Relaxed structures from a DFT study of C on O's site next to Y on Hf's site in HfO2 (P21/c); at a 3-fold site of O

They can include metastable forms, forms that only their symmetry keeps from distorting, and reference structures, such as a clean host or a free molecule. Many lattices were held, and may come from another functional. Learned potentials proposed many of the starting structures, and made any amorphous part.

A supercell with the defect (1 C, 31 Hf, 63 O and 1 Y atoms, charge +3), relaxed in r2SCAN:
96
Lattice="1.7293 0 -10.4475 9.3624 0 5.2101 -5.1136 -10.3633 0.0068" pbc="T T T"
Hf 0.369 -2.42 -9.398
Hf -2.875 -10.151 -8.836
O -0.801 -6.194 -8.631
O 1.055 -8.966 -7.927
O 1.024 -3.839 -7.942
O 1.609 -6.447 -7.73
O 1.509 -1.339 -7.718
O -1.746 -9.444 -7.234
O 3.359 -4.273 -7.017
Hf 5.066 -5.339 -6.773
Hf -0.021 -5.426 -6.74
Hf 5.1 -0.105 -6.708
Hf 2.21 -7.951 -6.298
Hf 2.161 -2.812 -6.303
Hf 7.269 -2.794 -6.343
O 3.924 -6.897 -6.072
O 3.863 -1.618 -6.09
O -1.21 -6.926 -5.993
O 5.693 -3.858 -5.355
O 0.599 -9.099 -5.326
O 0.609 -3.943 -5.326
O 5.643 -9.089 -5.227
O 6.213 -1.22 -5.159
O 1.101 -6.442 -5.116
O 6.153 -6.351 -5.095
O 1.069 -1.28 -5.139
O -2.207 -8.675 -4.367
O 2.874 -8.57 -4.387
O 8.017 -3.462 -4.439
O 2.896 -3.392 -4.391
Hf 4.635 -2.358 -4.163
Hf -0.472 -7.564 -4.11
Hf 4.598 -7.493 -4.133
Hf -0.486 -2.423 -4.124
Hf -3.418 -10.244 -3.81
Hf 1.775 -10.146 -3.731
Hf 1.728 -4.962 -3.689
Hf 6.858 -4.968 -3.702
O 8.642 -0.809 -3.482
O -1.653 -6.089 -3.361
O 3.468 -5.979 -3.439
O 3.485 -0.771 -3.355
O 0.164 -9.058 -2.706
O 5.159 -8.976 -2.658
O 5.293 -3.859 -2.737
O 0.174 -3.843 -2.707
O 5.871 -1.399 -2.574
O 0.677 -6.532 -2.502
O 5.782 -6.527 -2.512
O 0.726 -1.331 -2.5
O 2.414 -9.575 -1.767
O 7.625 -4.372 -1.824
O 2.434 -4.399 -1.732
Hf -0.879 -5.39 -1.505
Hf 4.209 -5.405 -1.539
Hf 4.457 -0.313 -1.53
Hf 9.241 -0.233 -1.506
Hf 1.351 -7.975 -1.089
Hf 6.42 -7.959 -1.071
Hf 6.474 -2.877 -1.121
Hf 1.371 -2.782 -1.11
O 3.24 -1.925 -0.98
O -2.529 -9.782 -0.912
O 3.106 -6.978 -0.844
O 8.17 -1.8 -0.844
O -1.916 -6.978 -0.704
O -0.164 -9.117 -0.071
O 4.859 -9.139 -0.122
O 4.879 -3.956 -0.101
O -0.211 -3.908 -0.102
O 5.383 -6.452 0.087
O 0.359 -6.387 0.134
O 5.473 -1.275 0.073
O 0.21 -1.238 0.094
C -2.741 -9.829 0.355
O 7.177 -3.484 0.803
O 2.083 -8.602 0.862
O 2.037 -3.222 0.901
Hf 3.894 -2.453 0.969
Hf 3.802 -7.543 1.082
Hf -1.093 -7.444 1.124
O 2.817 -0.42 1.1
Hf 0.928 -10.133 1.542
Hf 6.014 -4.999 1.539
Hf 0.939 -4.868 1.524
O 2.632 -5.956 1.735
O 7.752 -0.861 1.79
O 4.568 -9.098 2.491
O 4.465 -3.813 2.482
O 4.851 -6.444 2.642
O 4.733 -1.284 2.643
O 1.621 -9.518 3.449
O 6.724 -4.359 3.456
Hf 8.475 -0.217 3.691
Y 5.516 -7.842 4.132
O 7.278 -1.744 4.357

A supercell with the defect (1 C, 31 Hf, 63 O and 1 Y atoms, charge +3), relaxed in HSE06:
96
Lattice="1.7293 0 -10.4475 9.3624 0 5.2101 -5.1136 -10.3633 0.0068" pbc="T T T"
Hf 0.364 -2.421 -9.402
Hf -2.885 -10.147 -8.835
O -0.801 -6.199 -8.612
O 1.065 -8.965 -7.933
O 1.038 -3.837 -7.949
O 1.602 -6.443 -7.721
O 1.502 -1.333 -7.71
O -1.744 -9.437 -7.247
O 3.371 -4.253 -7.034
Hf 5.061 -5.339 -6.774
Hf -0.025 -5.425 -6.738
Hf 5.096 -0.103 -6.704
Hf 2.215 -7.951 -6.296
Hf 2.165 -2.81 -6.303
Hf 7.272 -2.796 -6.345
O 3.911 -6.877 -6.053
O 3.855 -1.603 -6.074
O -1.221 -6.909 -5.976
O 5.701 -3.854 -5.364
O 0.608 -9.098 -5.335
O 0.62 -3.941 -5.333
O 5.642 -9.083 -5.228
O 6.203 -1.219 -5.155
O 1.089 -6.444 -5.109
O 6.149 -6.354 -5.092
O 1.058 -1.284 -5.131
O 8.027 -3.48 -4.461
O -2.198 -8.69 -4.385
O 2.882 -8.584 -4.403
O 2.906 -3.405 -4.406
Hf 4.633 -2.357 -4.166
Hf -0.477 -7.565 -4.109
Hf 4.594 -7.492 -4.134
Hf -0.493 -2.426 -4.124
Hf -3.417 -10.247 -3.816
Hf 1.778 -10.146 -3.731
Hf 1.732 -4.961 -3.691
Hf 6.865 -4.97 -3.703
O 8.631 -0.826 -3.466
O 3.457 -5.996 -3.423
O -1.668 -6.113 -3.337
O 3.477 -0.777 -3.343
O 0.172 -9.063 -2.712
O 5.161 -8.974 -2.661
O 5.306 -3.862 -2.747
O 0.182 -3.848 -2.716
O 5.863 -1.399 -2.571
O 0.666 -6.532 -2.494
O 5.775 -6.524 -2.507
O 0.716 -1.331 -2.496
O 2.426 -9.558 -1.784
O 2.446 -4.383 -1.754
O 7.639 -4.354 -1.845
Hf -0.884 -5.394 -1.503
Hf 4.207 -5.406 -1.544
Hf 4.455 -0.316 -1.529
Hf 9.237 -0.234 -1.505
Hf 1.357 -7.976 -1.088
Hf 6.424 -7.959 -1.07
Hf 6.48 -2.879 -1.124
Hf 1.377 -2.786 -1.114
O 3.237 -1.917 -0.973
O -2.516 -9.766 -0.892
O 3.096 -6.958 -0.825
O 8.159 -1.784 -0.827
O -1.934 -6.959 -0.676
O -0.15 -9.111 -0.075
O 4.87 -9.141 -0.127
O 4.89 -3.953 -0.11
O -0.201 -3.905 -0.109
O 5.376 -6.457 0.093
O 0.353 -6.385 0.142
O 5.468 -1.276 0.073
O 0.194 -1.237 0.1
C -2.767 -9.862 0.356
O 2.099 -8.621 0.844
O 7.19 -3.507 0.781
O 2.052 -3.243 0.878
Hf 3.9 -2.456 0.96
Hf 3.799 -7.54 1.082
Hf -1.087 -7.432 1.131
O 2.814 -0.43 1.098
Hf 0.931 -10.129 1.54
Hf 6.019 -5.002 1.54
Hf 0.944 -4.862 1.524
O 2.621 -5.972 1.755
O 7.738 -0.88 1.808
O 4.585 -9.098 2.488
O 4.478 -3.815 2.472
O 4.844 -6.443 2.65
O 4.719 -1.283 2.647
O 1.634 -9.499 3.43
O 6.737 -4.342 3.435
Hf 8.47 -0.221 3.69
Y 5.51 -7.841 4.134
O 7.264 -1.727 4.373

A supercell with the defect (1 C, 31 Hf, 63 O and 1 Y atoms, charge +3), relaxed in PBEsol:
96
Lattice="1.7293 0 -10.4475 9.3624 0 5.2101 -5.1136 -10.3633 0.0068" pbc="T T T"
Hf 0.373 -2.415 -9.399
Hf -2.884 -10.146 -8.837
O -0.799 -6.188 -8.629
O 1.055 -8.967 -7.925
O 1.028 -3.839 -7.941
O 1.613 -6.447 -7.73
O 1.507 -1.343 -7.719
O -1.747 -9.445 -7.238
O 3.367 -4.268 -7.023
Hf 5.07 -5.344 -6.773
Hf -0.018 -5.43 -6.741
Hf 5.1 -0.11 -6.708
Hf 2.208 -7.955 -6.299
Hf 2.16 -2.817 -6.304
Hf 7.27 -2.797 -6.343
O 3.919 -6.892 -6.069
O 3.859 -1.616 -6.084
O -1.212 -6.925 -5.995
O 5.697 -3.86 -5.352
O 0.601 -9.1 -5.326
O 0.609 -3.942 -5.326
O 5.639 -9.085 -5.232
O 6.212 -1.22 -5.16
O 1.099 -6.442 -5.116
O 6.155 -6.354 -5.099
O 1.067 -1.28 -5.142
O -2.204 -8.677 -4.375
O 2.876 -8.57 -4.39
O 8.021 -3.461 -4.442
O 2.899 -3.396 -4.395
Hf 4.636 -2.351 -4.164
Hf -0.471 -7.56 -4.111
Hf 4.599 -7.487 -4.134
Hf -0.485 -2.419 -4.124
Hf -3.419 -10.241 -3.815
Hf 1.772 -10.141 -3.732
Hf 1.725 -4.957 -3.69
Hf 6.857 -4.962 -3.704
O 8.643 -0.805 -3.482
O -1.656 -6.09 -3.358
O 3.463 -5.981 -3.436
O 3.483 -0.77 -3.352
O 0.165 -9.057 -2.707
O 5.154 -8.968 -2.657
O 5.294 -3.858 -2.738
O 0.174 -3.842 -2.705
O 5.873 -1.401 -2.577
O 0.674 -6.532 -2.502
O 5.783 -6.524 -2.515
O 0.725 -1.331 -2.505
O 2.415 -9.574 -1.77
O 7.629 -4.37 -1.828
O 2.44 -4.394 -1.739
Hf -0.88 -5.397 -1.502
Hf 4.212 -5.41 -1.54
Hf 4.462 -0.315 -1.528
Hf 9.242 -0.238 -1.507
Hf 1.349 -7.979 -1.09
Hf 6.419 -7.964 -1.074
Hf 6.472 -2.881 -1.122
Hf 1.369 -2.786 -1.113
O 3.237 -1.918 -0.979
O -2.523 -9.772 -0.904
O 3.101 -6.974 -0.84
O 8.166 -1.799 -0.842
O -1.926 -6.978 -0.699
O -0.165 -9.116 -0.07
O 4.859 -9.139 -0.124
O 4.88 -3.955 -0.102
O -0.21 -3.907 -0.102
O 5.382 -6.451 0.086
O 0.357 -6.385 0.132
O 5.476 -1.274 0.073
O 0.213 -1.235 0.09
C -2.755 -9.847 0.36
O 7.179 -3.486 0.8
O 2.084 -8.603 0.857
O 2.041 -3.227 0.893
Hf 3.898 -2.449 0.968
Hf 3.805 -7.54 1.082
Hf -1.092 -7.441 1.126
O 2.83 -0.427 1.11
Hf 0.926 -10.128 1.542
Hf 6.012 -4.995 1.539
Hf 0.939 -4.863 1.523
O 2.63 -5.961 1.74
O 7.75 -0.861 1.791
O 4.574 -9.096 2.492
O 4.465 -3.814 2.483
O 4.854 -6.448 2.645
O 4.735 -1.286 2.645
O 1.626 -9.514 3.445
O 6.727 -4.356 3.453
Hf 8.478 -0.22 3.69
Y 5.509 -7.846 4.137
O 7.278 -1.74 4.36

A supercell with the defect (1 C, 31 Hf, 63 O and 1 Y atoms, charge +3), relaxed in RPBE:
96
Lattice="1.7293 0 -10.4475 9.3624 0 5.2101 -5.1136 -10.3633 0.0068" pbc="T T T"
Hf 0.375 -2.418 -9.397
Hf -2.867 -10.147 -8.836
O -0.806 -6.192 -8.661
O 1.037 -8.967 -7.921
O 1.005 -3.841 -7.935
O 1.621 -6.453 -7.743
O 1.524 -1.346 -7.725
O -1.745 -9.445 -7.228
O 3.339 -4.309 -6.987
Hf 5.074 -5.343 -6.773
Hf -0.017 -5.429 -6.744
Hf 5.102 -0.11 -6.709
Hf 2.205 -7.952 -6.301
Hf 2.158 -2.816 -6.301
Hf 7.269 -2.793 -6.341
O 3.948 -6.936 -6.11
O 3.872 -1.638 -6.114
O -1.192 -6.953 -6.018
O 0.588 -9.105 -5.316
O 0.593 -3.949 -5.316
O 5.68 -3.865 -5.346
O 5.644 -9.085 -5.226
O 6.228 -1.221 -5.166
O 1.116 -6.437 -5.126
O 6.168 -6.354 -5.103
O 1.084 -1.272 -5.146
O 2.853 -8.536 -4.354
O 2.873 -3.365 -4.36
O 7.999 -3.43 -4.404
O -2.223 -8.648 -4.336
Hf 4.634 -2.359 -4.161
Hf -0.469 -7.563 -4.109
Hf 4.6 -7.491 -4.134
Hf -0.481 -2.419 -4.121
Hf -3.417 -10.237 -3.8
Hf 1.775 -10.145 -3.732
Hf 1.721 -4.961 -3.686
Hf 6.851 -4.967 -3.701
O 3.489 -5.94 -3.473
O 8.668 -0.773 -3.515
O -1.627 -6.048 -3.395
O 3.501 -0.753 -3.377
O 0.155 -9.052 -2.7
O 5.151 -8.973 -2.65
O 5.276 -3.856 -2.727
O 0.162 -3.834 -2.693
O 5.887 -1.404 -2.582
O 0.691 -6.535 -2.511
O 5.792 -6.532 -2.519
O 0.743 -1.33 -2.504
O 7.602 -4.407 -1.792
O 2.388 -9.614 -1.73
O 2.41 -4.433 -1.692
Hf -0.879 -5.392 -1.502
Hf 4.207 -5.406 -1.537
Hf 4.463 -0.313 -1.535
Hf 9.244 -0.234 -1.505
Hf 1.346 -7.974 -1.089
Hf 6.419 -7.959 -1.07
Hf 6.47 -2.878 -1.117
Hf 1.37 -2.778 -1.104
O 3.255 -1.949 -1.004
O -2.552 -9.795 -0.947
O 3.128 -7.02 -0.88
O 8.197 -1.839 -0.879
O -1.898 -7.02 -0.749
O -0.179 -9.127 -0.067
O 4.846 -9.141 -0.111
O 4.868 -3.964 -0.091
O -0.222 -3.91 -0.092
O 0.361 -6.386 0.124
O 5.394 -6.446 0.082
O 5.486 -1.274 0.072
O 0.224 -1.231 0.086
C -2.725 -9.8 0.339
O 7.151 -3.442 0.844
O 2.051 -8.561 0.902
O 2.011 -3.179 0.94
Hf 3.889 -2.453 0.973
Hf -1.106 -7.459 1.113
Hf 3.805 -7.549 1.084
O 2.818 -0.406 1.091
Hf 0.925 -10.137 1.544
Hf 6.011 -4.998 1.541
Hf 0.938 -4.871 1.523
O 2.661 -5.918 1.693
O 7.783 -0.817 1.754
O 4.554 -9.09 2.504
O 4.45 -3.81 2.493
O 4.865 -6.456 2.639
O 4.743 -1.287 2.636
O 1.592 -9.559 3.488
O 6.696 -4.4 3.498
Hf 8.479 -0.21 3.692
Y 5.519 -7.843 4.135
O 7.304 -1.78 4.319
